Relaxed crystal structures

NaInSe2 (R-3m), no spin, relaxed in r2SCAN+rVV10:
{"group": "R-3m", "cell": {"a": 3.978, "c": 20.717}, "sites": [["Na", "3a", 0, 0, 0], ["In", "3b", 0, 0, 0.5], ["Se", "6c", 0, 0, 0.2412]]}

CuHg2InSe4 (Cm), relaxed in r2SCANh:
{"group": "Cm", "cell": {"a": 15.691, "b": 4.224, "c": 7.286, "beta": 117.48}, "sites": [["Cu", "2a", 0, 0, 0], ["Hg", "2a", 0.2432, 0, 0.8792], ["Hg", "2a", 0.738, 0, 0.4182], ["In", "2a", 0.4932, 0, 0.4685], ["Se", "2a", 0.051, 0, 0.72], ["Se", "2a", 0.3072, 0, 0.295], ["Se", "2a", 0.5509, 0, 0.1869], ["Se", "2a", 0.8254, 0, 0.8195]]}
